Relaxed structures from a DFT study of the aqueous cleavage of the Si-H bond of Si(OSiH3)3-H (a cluster model of silicon's native oxide) by HCl; 3 further explicit waters, its parts already together

They can include metastable forms and fragments. Learned potentials proposed many of the starting structures.

The reactants' complex (1 Cl, 17 H, 6 O and 4 Si atoms, singlet), relaxed in B3LYP-D4 in a continuum of water:
28
pbc="F F F"
Si -1.622 -0.536 -3.363
O -0.425 -1.306 -2.535
Si 0.333 -1.821 -1.201
O 1.371 -0.674 -0.651
Si 1.996 0.794 -1.125
O -0.692 -2.223 -0.015
Si -2.062 -2.071 0.886
H 1.117 -3.014 -1.543
Cl -1.495 1.277 -0.283
O 1.337 3.376 2.456
O -0.159 1.275 2.308
O 1.474 -0.697 2.2
H -1.266 0.88 -3.594
H -1.737 -1.221 -4.675
H -2.913 -0.646 -2.649
H 1.293 1.302 -2.321
H 1.896 1.744 0.002
H 3.427 0.58 -1.451
H -2.358 -3.421 1.43
H -1.844 -1.143 2.015
H -3.199 -1.63 0.05
H -0.639 1.28 1.394
H 0.832 4.199 2.563
H 1.811 3.481 1.614
H 0.414 2.118 2.362
H 0.479 0.467 2.31
H 1.118 -1.515 2.582
H 1.513 -0.855 1.234

The products' complex (1 Cl, 17 H, 6 O and 4 Si atoms, singlet), relaxed in B3LYP-D4 in a continuum of water:
28
pbc="F F F"
Si -2.219 -2.249 -0.867
O -0.682 -1.663 -0.578
Si 0.453 -0.68 -1.178
O 1.625 -0.536 -0.105
Si 2.886 0.096 0.752
O -0.21 0.742 -1.569
Si -0.055 2.099 -2.524
H 0.984 3.003 0.651
Cl 1.223 -1.522 -2.9
O -0.052 -2.186 2.253
O -2.357 1.103 0.586
O -0.714 0.453 2.724
H -2.092 -3.559 -1.544
H -2.951 -1.295 -1.729
H -2.881 -2.403 0.443
H 2.396 0.487 2.092
H 3.926 -0.951 0.872
H 3.425 1.275 0.037
H 1.321 2.628 -2.401
H -1.044 3.08 -2.033
H -0.337 1.727 -3.928
H -1.766 1.09 -0.184
H -0.422 -0.482 2.603
H -0.102 -2.164 1.281
H 0.867 -2.425 2.449
H 0.451 2.48 0.799
H 0.097 0.978 2.654
H -1.768 0.873 1.343
